Relaxed structures: Ta7Ni6

In Ta7Ni6, one Ta atom in 28 (15-fold site) was replaced by Nb or W. All runs used one cell of 52 atoms, in which the atoms and the lattice relaxed.

Nb substituting for Ta (15-fold site) in Ta7Ni6 (R-3m), 1 in 28, relaxed in r2SCAN:
{"group": "R3m", "cell": {"a": 9.79, "c": 26.794}, "sites": [["Nb", "3a", 0, 0, 0.164], ["Ni", "9b", 0.0817, 0.1635, 0.2554], ["Ni", "9b", 0.085, 0.17, 0.0778], ["Ni", "9b", 0.1635, 0.0818, 0.7449], ["Ni", "9b", 0.1698, 0.0849, 0.9218], ["Ni", "18c", 0.0031, 0.2516, 0.5884], ["Ni", "18c", 0.0849, 0.4151, 0.0783], ["Ta", "3a", 0, 0, 0.3455], ["Ta", "3a", 0, 0, 0.4508], ["Ta", "3a", 0, 0, 0.5493], ["Ta", "3a", 0, 0, 0.6546], ["Ta", "3a", 0, 0, 0.8359], ["Ta", "3a", 0, 0, 0], ["Ta", "9b", 0, 0.5, 0.3452], ["Ta", "9b", 0.0001, 0.5, 0.1641], ["Ta", "9b", 0.0004, 0.5002, 0.4506], ["Ta", "9b", 0.0005, 0.5003, 0.5494], ["Ta", "9b", 0.0012, 0.5006, 0.8359], ["Ta", "9b", 0.1667, 0.3335, 0.3334], ["Ta", "9b", 0.1668, 0.3335, 0.9881]]}

Nb substituting for Ta (15-fold site) in Ta7Ni6 (R-3m), 1 in 28, relaxed in PBEsol:
{"group": "R3m", "cell": {"a": 9.738, "c": 26.692}, "sites": [["Nb", "3a", 0, 0, 0.8359], ["Ni", "9b", 0.0819, 0.1637, 0.255], ["Ni", "9b", 0.0848, 0.1696, 0.0783], ["Ni", "9b", 0.1637, 0.0818, 0.7448], ["Ni", "9b", 0.1697, 0.0848, 0.9219], ["Ni", "18c", 0.0029, 0.2515, 0.5882], ["Ni", "18c", 0.0847, 0.4152, 0.0784], ["Ta", "3a", 0, 0, 0], ["Ta", "3a", 0, 0, 0.1641], ["Ta", "3a", 0, 0, 0.3459], ["Ta", "3a", 0, 0, 0.4509], ["Ta", "3a", 0, 0, 0.5491], ["Ta", "3a", 0, 0, 0.6541], ["Ta", "9b", 0.0001, 0.5, 0], ["Ta", "9b", 0.0001, 0.5001, 0.3457], ["Ta", "9b", 0.0001, 0.5001, 0.8358], ["Ta", "9b", 0.1667, 0.3334, 0.9877], ["Ta", "9b", 0.1669, 0.3337, 0.8826], ["Ta", "9b", 0.167, 0.3339, 0.7841], ["Ta", "9b", 0.1672, 0.3344, 0.4975]]}

Nb substituting for Ta (15-fold site) in Ta7Ni6 (R-3m), 1 in 28, relaxed in HSE06:
{"group": "R3m", "cell": {"a": 9.803, "c": 26.761}, "sites": [["Nb", "3a", 0, 0, 0.8355], ["Ni", "9b", 0.082, 0.164, 0.2547], ["Ni", "9b", 0.0846, 0.1693, 0.0786], ["Ni", "9b", 0.1639, 0.082, 0.7451], ["Ni", "9b", 0.1693, 0.0847, 0.9216], ["Ni", "18c", 0.0026, 0.2514, 0.5879], ["Ni", "18c", 0.0846, 0.4153, 0.0788], ["Ta", "3a", 0, 0, 0.1646], ["Ta", "3a", 0, 0, 0.3425], ["Ta", "3a", 0, 0, 0.4499], ["Ta", "3a", 0, 0, 0.5501], ["Ta", "3a", 0, 0, 0.6575], ["Ta", "3a", 0, 0, 0.9999], ["Ta", "9b", 0.0001, 0.5001, 0.9999], ["Ta", "9b", 0.0002, 0.5001, 0.3423], ["Ta", "9b", 0.0003, 0.5001, 0.8354], ["Ta", "9b", 0.1667, 0.3334, 0.9911], ["Ta", "9b", 0.1668, 0.3337, 0.8836], ["Ta", "9b", 0.1669, 0.3339, 0.783], ["Ta", "9b", 0.1674, 0.3347, 0.4978]]}

W substituting for Ta (15-fold site) in Ta7Ni6 (R-3m), 1 in 28, relaxed in r2SCAN:
{"group": "R3m", "cell": {"a": 9.779, "c": 26.768}, "sites": [["Ni", "9b", 0.0814, 0.1629, 0.2551], ["Ni", "9b", 0.0843, 0.1685, 0.0783], ["Ni", "9b", 0.1635, 0.0817, 0.7448], ["Ni", "9b", 0.1698, 0.0849, 0.9219], ["Ni", "18c", 0.0029, 0.2515, 0.5882], ["Ni", "18c", 0.0846, 0.4147, 0.0784], ["Ta", "3a", 0, 0, 0.3452], ["Ta", "3a", 0, 0, 0.4506], ["Ta", "3a", 0, 0, 0.549], ["Ta", "3a", 0, 0, 0.6541], ["Ta", "3a", 0, 0, 0.8359], ["Ta", "3a", 0, 0, 0], ["Ta", "9b", 0.0003, 0.5001, 0], ["Ta", "9b", 0.0004, 0.5002, 0.655], ["Ta", "9b", 0.0004, 0.5002, 0.3453], ["Ta", "9b", 0.0044, 0.5022, 0.8359], ["Ta", "9b", 0.1667, 0.3334, 0.8828], ["Ta", "9b", 0.1671, 0.3342, 0.4974], ["Ta", "9b", 0.1674, 0.3347, 0.784], ["W", "3a", 0, 0, 0.1637]]}

W substituting for Ta (15-fold site) in Ta7Ni6 (R-3m), 1 in 28, relaxed in PBEsol:
{"group": "R3m", "cell": {"a": 9.729, "c": 26.664}, "sites": [["Ni", "9b", 0.0818, 0.1637, 0.2551], ["Ni", "9b", 0.0848, 0.1696, 0.0782], ["Ni", "9b", 0.1632, 0.0816, 0.7451], ["Ni", "9b", 0.1684, 0.0842, 0.9214], ["Ni", "18c", 0.003, 0.2517, 0.5881], ["Ni", "18c", 0.0847, 0.4153, 0.0786], ["Ta", "3a", 0, 0, 0.1642], ["Ta", "3a", 0, 0, 0.3463], ["Ta", "3a", 0, 0, 0.4511], ["Ta", "3a", 0, 0, 0.5493], ["Ta", "3a", 0, 0, 0.6544], ["Ta", "3a", 0, 0, 0], ["Ta", "9b", 0.0001, 0.5001, 0.4506], ["Ta", "9b", 0.001, 0.5005, 0.8358], ["Ta", "9b", 0.0012, 0.5006, 0.5491], ["Ta", "9b", 0.1668, 0.3336, 0.3334], ["Ta", "9b", 0.1668, 0.3337, 0.6788], ["Ta", "9b", 0.1669, 0.3338, 0.9876], ["Ta", "9b", 0.1687, 0.3373, 0.4976], ["W", "3a", 0, 0, 0.8362]]}

W substituting for Ta (15-fold site) in Ta7Ni6 (R-3m), 1 in 28, relaxed in HSE06:
{"group": "R3m", "cell": {"a": 9.784, "c": 26.767}, "sites": [["Ni", "9b", 0.0816, 0.1631, 0.2549], ["Ni", "9b", 0.084, 0.1679, 0.0785], ["Ni", "9b", 0.1638, 0.0819, 0.7451], ["Ni", "9b", 0.1694, 0.0847, 0.9216], ["Ni", "18c", 0.0024, 0.2514, 0.5877], ["Ni", "18c", 0.0842, 0.4147, 0.0789], ["Ta", "3a", 0, 0, 0.0001], ["Ta", "3a", 0, 0, 0.3428], ["Ta", "3a", 0, 0, 0.4499], ["Ta", "3a", 0, 0, 0.5497], ["Ta", "3a", 0, 0, 0.6563], ["Ta", "3a", 0, 0, 0.8354], ["Ta", "9b", 0, 0.5, 0.5503], ["Ta", "9b", 0.0003, 0.5002, 0.0001], ["Ta", "9b", 0.0005, 0.5003, 0.6575], ["Ta", "9b", 0.0005, 0.5003, 0.3428], ["Ta", "9b", 0.0051, 0.5026, 0.8355], ["Ta", "9b", 0.1674, 0.3348, 0.7833], ["Ta", "9b", 0.1675, 0.335, 0.4978], ["W", "3a", 0, 0, 0.1641]]}
